Relaxed structures from a DFT study of an adlayer of TiCp on Al-terminated Al3Ti(110)

They can include metastable forms and reference structures, such as a clean host or a free molecule. Learned potentials proposed many of the starting structures, and made any amorphous part.

A slab (Al88C40H40Ti32, net moment 1.8 μB), relaxed in rev-vdW-DF2 with the first 64 atoms held:
200
Lattice="13.8447 0 0 -3.1364 13.4847 0 0 0 27.5" pbc="T T F"
Al 2.4 0.843 6
Al 9.322 0.843 6
Al 0.277 2.528 6
Al 7.2 2.528 6
Al 5.077 4.214 6
Al 11.999 4.214 6
Al 2.954 5.9 6
Al 9.877 5.9 6
Al 0.832 7.585 6
Al 7.754 7.585 6
Al -1.291 9.271 6
Al 5.631 9.271 6
Al 3.509 10.956 6
Al 10.431 10.956 6
Al 1.386 12.642 6
Al 8.309 12.642 6
Al 0 0 7.355
Ti 6.922 0 7.355
Al 4.8 1.686 7.355
Ti 11.722 1.686 7.355
Ti 2.677 3.371 7.355
Al 9.599 3.371 7.355
Al 0.554 5.057 7.355
Ti 7.477 5.057 7.355
Ti -1.568 6.742 7.355
Al 5.354 6.742 7.355
Ti 3.232 8.428 7.355
Al 10.154 8.428 7.355
Al 1.109 10.114 7.355
Ti 8.031 10.114 7.355
Ti -1.014 11.799 7.355
Al 5.909 11.799 7.355
Al 2.4 0.843 8.71
Al 9.322 0.843 8.71
Al 0.277 2.528 8.71
Al 7.2 2.528 8.71
Al 5.077 4.214 8.71
Al 11.999 4.214 8.71
Al 2.954 5.9 8.71
Al 9.877 5.9 8.71
Al 0.832 7.585 8.71
Al 7.754 7.585 8.71
Al -1.291 9.271 8.71
Al 5.631 9.271 8.71
Al 3.509 10.956 8.71
Al 10.431 10.956 8.71
Al 1.386 12.642 8.71
Al 8.309 12.642 8.71
Ti 0 0 10.066
Al 6.922 0 10.066
Ti 4.8 1.686 10.066
Al 11.722 1.686 10.066
Al 2.677 3.371 10.066
Ti 9.599 3.371 10.066
Ti 0.554 5.057 10.066
Al 7.477 5.057 10.066
Al -1.568 6.742 10.066
Ti 5.354 6.742 10.066
Al 3.232 8.428 10.066
Ti 10.154 8.428 10.066
Ti 1.109 10.114 10.066
Al 8.031 10.114 10.066
Al -1.014 11.799 10.066
Ti 5.909 11.799 10.066
Al 2.385 0.838 11.413
Al 0.272 2.535 11.386
Al 7.191 2.517 11.447
Al 5.082 4.215 11.402
Al 2.947 5.882 11.358
Al 9.889 5.913 11.372
Al 0.835 7.579 11.39
Al 7.762 7.58 11.366
Al -1.292 9.268 11.364
Al 5.646 9.262 11.446
Al 10.426 10.948 11.441
Al 3.516 10.953 11.405
Al 1.391 12.642 11.414
Al 9.321 0.839 11.485
Al 12.017 4.225 11.462
Al 8.31 12.642 11.475
Ti 3.243 8.398 12.682
Ti -1.021 11.781 12.715
Al 4.787 1.639 12.768
Ti 11.721 1.681 12.768
Ti 2.688 3.336 12.805
Al 9.61 3.366 12.786
Ti 7.51 5.055 12.78
Ti -1.522 6.779 12.751
Ti 8.04 10.103 12.78
Al 5.912 11.803 12.8
Ti 3.787 13.459 12.824
Al 0.556 5.052 12.918
Al 1.157 10.153 12.947
Al 10.666 13.45 12.947
Al 5.382 6.724 12.994
Al 10.194 8.44 12.957
Al 0.3 2.53 14.034
Al 5.104 4.118 14.045
Al 2.98 5.829 13.983
Al 9.949 5.843 13.992
Al 7.809 7.534 13.983
Al 0.892 7.587 14.037
Al -1.24 9.249 14
Al 2.406 0.78 14.093
Al 7.219 2.481 14.149
Al 3.588 10.888 14.089
Al 1.473 12.691 14.132
Al 12.023 4.193 14.215
Al 5.727 9.239 14.208
Al 10.488 10.972 14.172
Al 9.391 0.878 14.272
Al 8.244 12.571 14.272
Ti 3.405 8.267 15.327
Ti -0.711 11.669 15.404
Ti 4.558 1.748 15.499
Ti 11.916 1.795 15.608
Ti 9.644 3.51 15.574
Ti 8.181 9.848 15.554
Ti 5.856 11.615 15.557
H 0.625 5.348 15.801
H -1.416 7.087 15.894
H -2.722 13.412 16.042
H 9.659 7.197 16.116
H 7.897 5.868 16.193
H 1.507 9.798 16.151
H 6.924 0.21 16.259
H 5.404 6.223 16.322
H 6.748 3.509 16.454
H 2.421 3.576 16.506
H 2.813 5.426 16.54
H 11.009 9.426 16.492
C 13.581 0.498 16.681
C 8.329 5.026 16.717
C 0.004 5.548 16.674
C -1.06 6.497 16.737
C 9.284 8.053 16.667
C 0.732 10.333 16.699
C 3.209 6.404 16.786
C 4.581 6.787 16.761
H -0.903 8.828 16.786
C 4.441 13.026 16.816
H 9.462 0.715 16.942
H 0.772 2.462 16.939
C 7.709 3.773 16.869
C 10.021 9.238 16.881
C 3.198 2.99 16.989
Ti 11.894 4.344 16.951
C -0.575 9.847 16.952
H 8.778 12.534 16.969
C -0.085 1.828 17.113
H 4.925 4.408 17.127
H 3.208 11.185 17.102
H 1.695 12.283 17.148
C 12.325 0.031 17.17
C 4.533 3.404 17.232
C 0.826 11.648 17.202
C 4.141 11.709 17.233
C 5.786 13.294 17.179
H 2.186 1.036 17.302
C 4.681 8.078 17.313
C 8.04 8.172 17.344
C 3.082 1.631 17.361
C 9.564 4.999 17.446
H 7.273 7.409 17.42
C 2.461 7.473 17.354
H 5.595 8.649 17.375
H 1.393 7.474 17.549
C 8.557 2.934 17.623
C -1.299 10.883 17.602
C 3.374 8.511 17.675
C 9.234 10.102 17.692
C 4.347 1.202 17.841
C 12.578 2.213 17.817
C 5.236 2.291 17.763
H 10.098 5.888 17.761
C -0.436 11.991 17.755
C 6.311 12.15 17.831
C 11.71 1.078 17.88
H 8.338 1.923 17.943
C 5.289 11.174 17.864
C 9.704 3.687 18.006
C 0.117 4.952 17.953
C 8.017 9.435 17.976
H -2.307 10.826 17.99
H 6.255 2.282 18.126
C 12.267 6.491 18.055
H 9.528 11.072 18.079
H 3.111 9.444 18.163
H 4.589 0.248 18.29
H 0.845 4.201 18.253
H 7.29 12.063 18.288
H -0.695 12.904 18.279
H 10.774 1.04 18.426
H 11.47 7.135 18.425
H 5.333 10.216 18.364
H 12.526 3.053 18.532
H 7.235 9.802 18.627
H 10.392 3.395 18.801
C -0.88 5.514 18.805
H -1.031 5.282 19.857

A slab (Al88C40H40Ti32, net moment 3.8 μB), relaxed in rev-vdW-DF2 with the first 64 atoms held:
200
Lattice="13.8447 0 0 -3.1364 13.4847 0 0 0 27.5" pbc="T T F"
Al 2.4 0.843 6
Al 9.322 0.843 6
Al 0.277 2.528 6
Al 7.2 2.528 6
Al 5.077 4.214 6
Al 11.999 4.214 6
Al 2.954 5.9 6
Al 9.877 5.9 6
Al 0.832 7.585 6
Al 7.754 7.585 6
Al -1.291 9.271 6
Al 5.631 9.271 6
Al 3.509 10.956 6
Al 10.431 10.956 6
Al 1.386 12.642 6
Al 8.309 12.642 6
Al 0 0 7.355
Ti 6.922 0 7.355
Al 4.8 1.686 7.355
Ti 11.722 1.686 7.355
Ti 2.677 3.371 7.355
Al 9.599 3.371 7.355
Al 0.554 5.057 7.355
Ti 7.477 5.057 7.355
Ti -1.568 6.742 7.355
Al 5.354 6.742 7.355
Ti 3.232 8.428 7.355
Al 10.154 8.428 7.355
Al 1.109 10.114 7.355
Ti 8.031 10.114 7.355
Ti -1.014 11.799 7.355
Al 5.909 11.799 7.355
Al 2.4 0.843 8.71
Al 9.322 0.843 8.71
Al 0.277 2.528 8.71
Al 7.2 2.528 8.71
Al 5.077 4.214 8.71
Al 11.999 4.214 8.71
Al 2.954 5.9 8.71
Al 9.877 5.9 8.71
Al 0.832 7.585 8.71
Al 7.754 7.585 8.71
Al -1.291 9.271 8.71
Al 5.631 9.271 8.71
Al 3.509 10.956 8.71
Al 10.431 10.956 8.71
Al 1.386 12.642 8.71
Al 8.309 12.642 8.71
Ti 0 0 10.066
Al 6.922 0 10.066
Ti 4.8 1.686 10.066
Al 11.722 1.686 10.066
Al 2.677 3.371 10.066
Ti 9.599 3.371 10.066
Ti 0.554 5.057 10.066
Al 7.477 5.057 10.066
Al -1.568 6.742 10.066
Ti 5.354 6.742 10.066
Al 3.232 8.428 10.066
Ti 10.154 8.428 10.066
Ti 1.109 10.114 10.066
Al 8.031 10.114 10.066
Al -1.014 11.799 10.066
Ti 5.909 11.799 10.066
Al 9.315 0.835 11.438
Al 0.273 2.536 11.39
Al 7.191 2.519 11.432
Al 5.087 4.221 11.394
Al 12.027 4.233 11.434
Al 2.953 5.887 11.352
Al 9.899 5.927 11.414
Al 0.831 7.577 11.389
Al 7.766 7.575 11.365
Al -1.287 9.277 11.363
Al 3.51 10.953 11.405
Al 1.382 12.643 11.42
Al 2.384 0.846 11.482
Al 5.642 9.251 11.451
Al 10.43 10.939 11.461
Al 8.291 12.632 11.484
Al 9.636 3.388 12.674
Ti 3.233 8.396 12.691
Al 4.789 1.662 12.761
Ti 11.711 1.681 12.818
Ti 2.702 3.37 12.797
Ti 7.527 5.048 12.798
Ti -1.528 6.795 12.755
Ti 8.021 10.085 12.766
Ti -1.017 11.802 12.765
Al 5.883 11.769 12.801
Al 10.656 13.448 12.787
Ti 3.765 13.455 12.808
Al 1.145 10.153 12.917
Al 0.528 5.027 13.008
Al 5.39 6.729 12.987
Al 10.188 8.453 12.979
Al 0.286 2.46 14.012
Al 5.118 4.149 14.029
Al 2.971 5.866 13.977
Al 7.807 7.545 13.988
Al 0.851 7.576 14.028
Al -1.25 9.305 13.983
Al 9.348 0.829 14.129
Al 7.219 2.496 14.116
Al 9.949 5.885 14.119
Al 3.559 10.901 14.098
Al 1.427 12.722 14.138
Al 11.965 4.197 14.185
Al 5.691 9.251 14.241
Al 10.499 11.035 14.244
Al 2.411 0.871 14.292
Al 8.279 12.567 14.291
Ti 9.56 3.466 15.228
Ti 3.326 8.3 15.343
Ti 0.056 0.043 15.53
Ti 4.802 1.81 15.46
Ti 8.174 9.946 15.53
Ti 5.871 11.643 15.581
Ti -0.779 11.818 15.561
H -1.268 7.123 15.924
H 10.547 8.093 15.913
H 1.075 9.464 15.851
H 0.049 4.8 16.098
H 3.332 5.291 16.198
H 12.506 2.696 16.317
H 3.417 13.124 16.347
H 8.195 6.871 16.397
H 8.076 4.25 16.496
C 9.746 8.483 16.536
C 0.556 10.141 16.532
C 3.389 6.318 16.551
H 5.607 6.713 16.553
H 11.183 0.418 16.72
C 8.472 7.872 16.723
C 12.923 1.807 16.782
H 9.975 2.156 16.757
C -1.181 6.529 16.833
C 4.603 7.018 16.844
H 2.011 11.802 16.824
H 8.78 0.917 16.9
C -0.512 5.27 16.907
H -1.37 9.064 16.889
C 4.251 12.698 16.897
C 12.202 0.613 17.027
H 5.55 4.45 16.991
C 1.04 11.377 17.019
H 2.934 3.703 17.061
H 1.254 6.775 17.102
C 2.296 7.073 17.09
C -0.75 9.935 17.052
C 5.472 13.366 17.143
C 3.798 3.071 17.244
C 5.167 3.449 17.167
C 0.383 1.653 17.31
H 1.169 2.401 17.272
C 8.891 4.148 17.255
Ti 11.045 4.952 17.309
C 9.76 9.692 17.268
H 10.568 10.41 17.268
C 9.829 3.043 17.411
H 3.574 10.644 17.433
C 4.351 11.394 17.437
C 5.949 2.298 17.47
C 3.733 1.705 17.581
H 7.03 2.264 17.556
C 4.25 8.185 17.556
C 7.703 8.717 17.565
H 2.825 1.129 17.667
C 5.059 1.219 17.726
C 2.843 8.225 17.703
C 9.928 13.202 17.716
C 0.03 11.941 17.838
C 6.348 12.467 17.804
C 0.469 0.364 17.892
H 6.714 8.484 17.934
H 4.928 8.952 17.895
C 8.497 9.845 17.896
C -1.073 11.055 17.858
H 5.349 0.224 18.043
C 5.649 11.248 17.979
C 12.153 6.841 18.122
H 9.673 12.206 18.061
C -0.634 4.794 18.238
H 2.272 9.006 18.201
H 7.336 12.69 18.187
C 8.976 4.946 18.436
H 11.583 7.723 18.402
H -1.974 11.189 18.448
H 0.123 12.855 18.41
H -1.825 13.454 18.444
H 6.025 10.389 18.52
H 8.205 10.664 18.546
H -0.238 3.86 18.626
H 8.397 5.845 18.634
C 10.454 3.185 18.679
C 12.496 5.77 18.986
H 11.218 2.519 19.073
C 9.913 4.339 19.306
H 12.262 5.708 20.045
H 10.186 4.712 20.289

A slab (Al88C40H40Ti32, net moment 3.3 μB), relaxed in rev-vdW-DF2 with the first 64 atoms held:
200
Lattice="13.8447 0 0 -3.1364 13.4847 0 0 0 27.5" pbc="T T F"
Al 2.4 0.843 6
Al 9.322 0.843 6
Al 0.277 2.528 6
Al 7.2 2.528 6
Al 5.077 4.214 6
Al 11.999 4.214 6
Al 2.954 5.9 6
Al 9.877 5.9 6
Al 0.832 7.585 6
Al 7.754 7.585 6
Al -1.291 9.271 6
Al 5.631 9.271 6
Al 3.509 10.956 6
Al 10.431 10.956 6
Al 1.386 12.642 6
Al 8.309 12.642 6
Al 0 0 7.355
Ti 6.922 0 7.355
Al 4.8 1.686 7.355
Ti 11.722 1.686 7.355
Ti 2.677 3.371 7.355
Al 9.599 3.371 7.355
Al 0.554 5.057 7.355
Ti 7.477 5.057 7.355
Ti -1.568 6.742 7.355
Al 5.354 6.742 7.355
Ti 3.232 8.428 7.355
Al 10.154 8.428 7.355
Al 1.109 10.114 7.355
Ti 8.031 10.114 7.355
Ti -1.014 11.799 7.355
Al 5.909 11.799 7.355
Al 2.4 0.843 8.71
Al 9.322 0.843 8.71
Al 0.277 2.528 8.71
Al 7.2 2.528 8.71
Al 5.077 4.214 8.71
Al 11.999 4.214 8.71
Al 2.954 5.9 8.71
Al 9.877 5.9 8.71
Al 0.832 7.585 8.71
Al 7.754 7.585 8.71
Al -1.291 9.271 8.71
Al 5.631 9.271 8.71
Al 3.509 10.956 8.71
Al 10.431 10.956 8.71
Al 1.386 12.642 8.71
Al 8.309 12.642 8.71
Ti 0 0 10.066
Al 6.922 0 10.066
Ti 4.8 1.686 10.066
Al 11.722 1.686 10.066
Al 2.677 3.371 10.066
Ti 9.599 3.371 10.066
Ti 0.554 5.057 10.066
Al 7.477 5.057 10.066
Al -1.568 6.742 10.066
Ti 5.354 6.742 10.066
Al 3.232 8.428 10.066
Ti 10.154 8.428 10.066
Ti 1.109 10.114 10.066
Al 8.031 10.114 10.066
Al -1.014 11.799 10.066
Ti 5.909 11.799 10.066
Al 2.385 0.838 11.413
Al 0.273 2.534 11.386
Al 7.191 2.517 11.447
Al 5.082 4.215 11.402
Al 2.947 5.882 11.357
Al 9.889 5.913 11.372
Al 0.835 7.579 11.39
Al 7.762 7.58 11.366
Al -1.292 9.268 11.364
Al 5.646 9.262 11.446
Al 10.426 10.948 11.441
Al 3.517 10.953 11.404
Al 1.392 12.642 11.414
Al 9.322 0.839 11.485
Al 12.017 4.224 11.463
Al 8.31 12.642 11.475
Ti 3.244 8.398 12.682
Ti -1.02 11.781 12.715
Al 4.788 1.639 12.768
Ti 11.722 1.68 12.769
Ti 2.688 3.336 12.805
Al 9.61 3.366 12.786
Ti 7.51 5.055 12.779
Ti -1.522 6.778 12.751
Ti 8.041 10.103 12.78
Al 5.913 11.803 12.8
Ti 3.787 13.458 12.824
Al 0.557 5.051 12.918
Al 1.158 10.153 12.946
Al 10.667 13.45 12.947
Al 5.383 6.724 12.994
Al 10.195 8.44 12.958
Al 0.3 2.529 14.033
Al 5.104 4.118 14.044
Al 2.98 5.829 13.982
Al 9.95 5.843 13.993
Al 7.811 7.534 13.984
Al 0.892 7.587 14.038
Al -1.239 9.248 14
Al 2.407 0.78 14.092
Al 7.22 2.481 14.149
Al 3.589 10.887 14.089
Al 1.474 12.691 14.131
Al 12.023 4.193 14.216
Al 5.728 9.239 14.209
Al 10.49 10.972 14.172
Al 9.391 0.878 14.271
Al 8.245 12.572 14.272
Ti 3.408 8.266 15.327
Ti -0.708 11.667 15.403
Ti 4.558 1.747 15.499
Ti 11.915 1.795 15.609
Ti 9.641 3.51 15.574
Ti 8.185 9.849 15.554
Ti 5.858 11.614 15.557
H 0.618 5.354 15.798
H -1.426 7.09 15.897
H -2.723 13.412 16.045
H 9.658 7.196 16.118
H 7.895 5.87 16.195
H 1.513 9.801 16.15
H 6.923 0.208 16.258
H 5.406 6.223 16.323
H 6.745 3.511 16.455
H 2.418 3.574 16.499
H 2.814 5.426 16.539
H 11.013 9.422 16.492
C 13.58 0.498 16.683
C 8.327 5.027 16.718
C -0.001 5.553 16.672
C -1.067 6.5 16.739
C 9.285 8.054 16.668
C 0.738 10.334 16.699
C 3.21 6.403 16.785
C 4.582 6.787 16.761
H -0.894 8.826 16.786
C 4.441 13.025 16.815
H 9.46 0.716 16.942
H 0.771 2.462 16.94
C 7.706 3.775 16.87
C 10.024 9.237 16.881
C 3.196 2.99 16.984
Ti 11.892 4.344 16.951
C -0.569 9.846 16.952
H 8.778 12.534 16.972
C -0.086 1.828 17.114
H 4.921 4.409 17.123
H 3.209 11.183 17.101
H 1.697 12.286 17.147
C 12.325 0.031 17.172
C 4.53 3.405 17.229
C 0.829 11.65 17.202
C 4.141 11.707 17.233
C 5.785 13.294 17.179
H 2.184 1.034 17.299
C 4.682 8.078 17.313
C 8.041 8.175 17.346
C 3.08 1.631 17.359
C 9.562 4.999 17.446
H 7.274 7.413 17.424
C 2.462 7.472 17.352
H 5.595 8.649 17.375
H 1.394 7.473 17.547
C 8.554 2.934 17.622
C -1.295 10.881 17.602
C 3.375 8.51 17.674
C 9.239 10.103 17.691
C 4.344 1.205 17.842
C 12.576 2.214 17.817
C 5.233 2.293 17.763
H 10.097 5.887 17.762
C -0.434 11.991 17.755
C 6.31 12.152 17.833
C 11.709 1.08 17.882
H 8.334 1.923 17.942
C 0.115 4.954 17.95
C 5.289 11.174 17.866
C 9.702 3.686 18.006
C 8.021 9.439 17.976
H -2.302 10.821 17.991
H 6.251 2.286 18.128
C 12.264 6.492 18.058
H 9.535 11.074 18.077
H 0.846 4.205 18.246
H 3.111 9.443 18.163
H 4.586 0.251 18.292
H 7.289 12.066 18.29
H -0.695 12.903 18.278
H 10.773 1.042 18.427
H 11.467 7.133 18.431
H 5.334 10.217 18.366
H 12.524 3.054 18.532
H 7.239 9.808 18.628
H 10.389 3.393 18.801
C -0.881 5.514 18.804
H -1.029 5.281 19.857

A slab (Al88C40H40Ti32, net moment 2.1 μB), relaxed in rev-vdW-DF2 with the first 64 atoms held:
200
Lattice="13.8447 0 0 -3.1364 13.4847 0 0 0 27.5" pbc="T T F"
Al 2.4 0.843 6
Al 9.322 0.843 6
Al 0.277 2.528 6
Al 7.2 2.528 6
Al 5.077 4.214 6
Al 11.999 4.214 6
Al 2.954 5.9 6
Al 9.877 5.9 6
Al 0.832 7.585 6
Al 7.754 7.585 6
Al -1.291 9.271 6
Al 5.631 9.271 6
Al 3.509 10.956 6
Al 10.431 10.956 6
Al 1.386 12.642 6
Al 8.309 12.642 6
Al 0 0 7.355
Ti 6.922 0 7.355
Al 4.8 1.686 7.355
Ti 11.722 1.686 7.355
Ti 2.677 3.371 7.355
Al 9.599 3.371 7.355
Al 0.554 5.057 7.355
Ti 7.477 5.057 7.355
Ti -1.568 6.742 7.355
Al 5.354 6.742 7.355
Ti 3.232 8.428 7.355
Al 10.154 8.428 7.355
Al 1.109 10.114 7.355
Ti 8.031 10.114 7.355
Ti -1.014 11.799 7.355
Al 5.909 11.799 7.355
Al 2.4 0.843 8.71
Al 9.322 0.843 8.71
Al 0.277 2.528 8.71
Al 7.2 2.528 8.71
Al 5.077 4.214 8.71
Al 11.999 4.214 8.71
Al 2.954 5.9 8.71
Al 9.877 5.9 8.71
Al 0.832 7.585 8.71
Al 7.754 7.585 8.71
Al -1.291 9.271 8.71
Al 5.631 9.271 8.71
Al 3.509 10.956 8.71
Al 10.431 10.956 8.71
Al 1.386 12.642 8.71
Al 8.309 12.642 8.71
Ti 0 0 10.066
Al 6.922 0 10.066
Ti 4.8 1.686 10.066
Al 11.722 1.686 10.066
Al 2.677 3.371 10.066
Ti 9.599 3.371 10.066
Ti 0.554 5.057 10.066
Al 7.477 5.057 10.066
Al -1.568 6.742 10.066
Ti 5.354 6.742 10.066
Al 3.232 8.428 10.066
Ti 10.154 8.428 10.066
Ti 1.109 10.114 10.066
Al 8.031 10.114 10.066
Al -1.014 11.799 10.066
Ti 5.909 11.799 10.066
Al 9.315 0.833 11.447
Al 0.275 2.536 11.382
Al 7.188 2.517 11.439
Al 5.085 4.22 11.396
Al 12.026 4.232 11.442
Al 2.952 5.887 11.352
Al 9.894 5.924 11.37
Al 0.83 7.579 11.388
Al 7.768 7.579 11.368
Al -1.288 9.28 11.369
Al 3.509 10.954 11.406
Al 1.381 12.643 11.422
Al 2.383 0.844 11.483
Al 5.641 9.252 11.454
Al 10.429 10.943 11.464
Al 8.29 12.631 11.486
Al 9.635 3.371 12.683
Ti -1.535 6.799 12.744
Ti 3.23 8.396 12.691
Al 4.784 1.663 12.766
Ti 11.717 1.676 12.817
Ti 2.698 3.372 12.795
Ti 7.536 5.045 12.819
Ti 8.02 10.09 12.772
Ti -1.019 11.801 12.769
Al 5.882 11.777 12.805
Al 10.658 13.447 12.784
Ti 3.76 13.461 12.817
Al 1.138 10.147 12.922
Al 0.522 5.029 13
Al 5.389 6.726 12.988
Al 10.188 8.469 12.966
Al 0.288 2.471 13.996
Al 5.11 4.149 14.033
Al 2.966 5.868 13.975
Al 9.962 5.905 13.995
Al 7.802 7.547 13.991
Al 0.837 7.574 14.031
Al -1.261 9.297 14.001
Al 7.213 2.498 14.138
Al 3.552 10.903 14.096
Al 1.41 12.717 14.14
Al 9.346 0.844 14.15
Al 11.962 4.208 14.211
Al 5.684 9.246 14.244
Al 2.397 0.864 14.294
Al 10.487 11.046 14.26
Al 8.266 12.566 14.299
Ti 9.557 3.556 15.245
Ti 3.311 8.304 15.342
Ti 0.011 0.101 15.526
Ti 4.79 1.806 15.464
Ti 8.164 9.905 15.539
Ti 5.861 11.633 15.583
Ti -0.813 11.801 15.569
H -1.445 6.748 15.855
H 10.561 8.062 15.92
H 1.062 9.456 15.872
H 0.324 4.739 16.106
H 12.471 2.691 16.218
H 3.164 5.305 16.225
H 8.215 6.823 16.431
H 3.377 13.069 16.366
H 5.52 6.613 16.548
C 9.759 8.448 16.547
C 0.533 10.13 16.549
H 9.739 2.099 16.62
H 8.381 4.591 16.642
C 3.283 6.329 16.571
H 11.128 0.455 16.734
C 12.859 1.857 16.836
C -1.216 6.227 16.784
C 8.494 7.825 16.753
H 1.974 11.804 16.84
C -0.287 5.146 16.913
C 4.535 6.965 16.851
H -1.364 9.008 16.935
C 4.217 12.646 16.909
C 12.15 0.644 17.039
H 8.701 0.89 16.959
H 2.919 3.694 17.049
H 5.533 4.46 16.96
C 1.004 11.372 17.031
H 1.179 6.915 17.118
C 2.236 7.152 17.102
C -0.767 9.904 17.075
C 3.788 3.073 17.238
C 5.153 3.461 17.152
C 5.426 13.329 17.165
C 0.332 1.687 17.338
H 1.127 2.424 17.298
C 9.215 4.246 17.317
C 9.765 9.666 17.265
H 10.564 10.393 17.251
C 9.788 2.901 17.391
Ti 11.475 4.308 17.428
H 3.57 10.579 17.41
C 4.338 11.337 17.429
C 5.947 2.322 17.467
H 7.03 2.304 17.546
C 4.251 8.157 17.548
C 3.736 1.71 17.592
C 7.724 8.67 17.593
H 2.831 1.128 17.688
C 5.067 1.238 17.74
C 2.849 8.276 17.702
C 9.879 13.226 17.71
C -0.011 11.928 17.849
C 6.317 12.435 17.811
C 0.42 0.389 17.895
H 4.974 8.889 17.868
C 8.507 9.811 17.904
C -1.103 11.027 17.876
H 6.742 8.425 17.974
C 5.639 11.202 17.967
H 9.629 12.22 18.029
H 5.364 0.247 18.065
C 12.098 6.493 18.068
H 2.322 9.086 18.201
H 7.304 12.666 18.195
C -0.232 4.777 18.292
H 11.344 7.242 18.303
H 0.073 12.845 18.419
H -1.869 13.466 18.428
H 6.03 10.342 18.495
H 8.21 10.633 18.548
H -2.004 11.153 18.468
C 9.504 4.854 18.578
C 10.379 2.721 18.685
H 0.38 3.994 18.731
H 9.242 5.876 18.847
H 10.873 1.824 19.046
C -1.137 5.6 18.996
C 10.191 3.923 19.399
H 12.514 5.561 20.065
H 10.548 4.116 20.408
